Relaxed structures from a DFT study of an O vacancy in amorphous In-Ga-Zn oxide (In:Ga:Zn = 4:2:3)

They can include metastable forms and reference structures, such as a clean host or a free molecule. Learned potentials proposed many of the starting structures, and made any amorphous part.

A periodic cell (Ga16In32O95Zn24), relaxed in HSE06:
167
Lattice="12.9624 0 0 0 12.9624 0 0 0 12.9624" pbc="T T T"
Ga 0.84 9.058 0.047
In 1.109 5.624 0.275
O 2.393 10.037 0.286
Zn 4.628 4.225 0.529
Zn 2.635 1.621 0.641
Zn 1.546 11.807 0.623
O 9.555 12.329 0.632
O 9.835 5.262 0.782
Zn 4.994 11.758 0.792
O 12.649 12.026 0.774
In 9.966 7.496 0.944
Ga 9.599 1.146 0.982
In 6.286 1.698 1.021
O 7.707 7.59 1.084
O 12.882 4.095 1.153
O 3.105 12.705 1.203
O 4.093 7.363 1.329
O 12.537 9.138 1.322
Zn 5.999 6.721 1.423
In 7.48 9.624 1.364
In 11.024 10.812 1.367
O 11.252 1.706 1.46
O 6.247 3.645 1.529
O 1.042 1.809 1.739
Zn 3.498 9.203 1.76
O 5.263 10.08 1.86
Zn 11.235 4.88 1.95
O 9.579 9.442 2.047
O 5.565 0.106 2.202
O 8.204 1.274 2.212
O 1.18 6.386 2.15
In 12.632 0.302 2.546
O 3.861 4.415 2.517
O 11.198 6.843 2.626
Ga 0.329 3.206 2.932
In 3.097 6.412 2.929
In 0.082 7.964 3.007
Zn 7.322 12.638 3.006
O 6.111 6.016 3.24
O 2.224 8.745 3.169
O 7.528 10.74 3.212
O 11.173 11.935 3.178
In 3.37 12.698 3.21
Ga 6.099 4.174 3.277
O 11.733 4.09 3.663
Ga 3.353 3.202 3.841
O 1.296 12.13 3.825
Zn 8.578 1.97 4.016
Zn 9.078 9.708 3.996
O 12.864 1.72 4.115
O 7.698 3.709 4.078
O 1.663 3.896 4.062
In 5.685 10.208 4.065
O 3.113 1.424 4.288
Zn 11.155 5.914 4.358
O 12.601 9.465 4.43
Zn 1.743 10.207 4.39
O 3.86 11.12 4.414
O 5.065 3.241 4.583
Ga 6.637 7.118 4.584
O 5.212 8.271 4.615
O 8.215 8.069 4.678
O 7.37 0.519 4.822
O 2.901 6.338 4.97
O 12.865 6.693 5.038
In 11.74 11.302 5.056
Zn 11.507 2.644 5.152
In 1.266 0.627 5.475
In 5.788 1.615 5.641
O 9.665 2.314 5.572
In 1.222 5.212 5.609
O 9.701 10.802 5.573
O 9.887 5.65 5.745
In 8.213 4.311 5.931
O 6.369 10.929 5.926
In 3.577 8.033 5.961
Zn 8.028 11.915 5.951
O 6.947 6.124 6.158
O 1.835 9.232 6.205
O 12.33 12.952 6.152
In 12.873 8.357 6.311
Zn 4.147 11.402 6.398
O 12.543 3.791 6.518
In 8.9 7.375 6.557
O 4.84 0.313 6.89
O 2.329 12.141 6.869
O 1.926 1.919 6.972
O 6.971 2.709 7.009
O 12.354 10.307 7.029
O 10.852 7.937 7.136
Zn 10.98 4.694 7.205
O 4.302 9.588 7.21
O 1.862 4.767 7.533
O 4.327 6.77 7.55
In 8.991 1.889 7.606
O 8.357 9.253 7.592
Zn 6.342 9.865 7.568
In 10.332 9.962 7.582
O 9.223 3.982 7.72
Ga 0.893 3.187 7.778
O 8.011 12.889 7.829
Zn 3.182 0.765 7.904
Ga 6.266 6.437 7.948
In 1.257 10.749 7.941
Zn 11.816 12.879 8.008
O 0.239 7.702 8.368
Zn 6.014 12.799 8.431
O 10.717 1.43 8.526
O 8.193 6.574 8.459
O 5.745 4.787 8.713
In 3.545 5.202 8.699
O 6.16 8.148 8.748
O 10.501 11.59 8.745
Ga 6.423 3.08 8.806
Ga 11.458 7.328 8.938
O 11.036 5.518 8.966
In 4.121 8.558 9.06
O 5.766 11.035 9.132
Ga 8.873 12.107 9.284
O 0.235 12.169 9.256
O 5.633 1.533 9.352
O 0.341 2.583 9.387
Zn 8.991 5.007 9.369
O 2.248 9.668 9.506
In 8.225 8.469 9.57
O 8.046 2.739 9.705
O 3.151 0.408 9.8
O 10.348 8.623 9.758
O 3.342 3.555 9.867
O 3.104 6.873 10.046
Zn 11.426 2.167 10.08
In 1.21 0.865 10.334
In 1.128 7.806 10.255
O 8.265 10.684 10.299
Zn 12.025 5.096 10.613
O 12.131 7.095 10.825
O 9.014 0.121 10.856
In 4.666 1.014 11.125
In 6.225 10.283 11.067
Ga 8.067 1.666 11.176
Ga 2.265 3.841 11.247
O 8.582 5.244 11.229
O 4.398 9.063 11.186
In 3.028 10.762 11.206
O 0.822 4.97 11.273
In 12.35 11.657 11.287
O 12.199 0.854 11.378
O 7.281 8.371 11.353
O 12.912 9.511 11.417
O 11.167 3.563 11.509
Ga 11.072 8.621 11.57
O 1.49 12.076 11.628
O 4.721 11.851 11.822
O 1.601 2.258 11.997
Zn 7.363 6.574 11.985
O 10.627 10.579 12.017
Ga 8.94 11.518 12.007
O 6.598 1.069 12.055
In 3.873 7.033 12.109
Ga 9.56 4.168 12.338
O 1.688 7.53 12.357
O 3.036 4.945 12.618
O 5.617 5.929 12.582
O 8.935 2.417 12.664
O 7.296 10.957 12.797
O 4.339 2.186 12.916
In 12.569 2.342 12.898
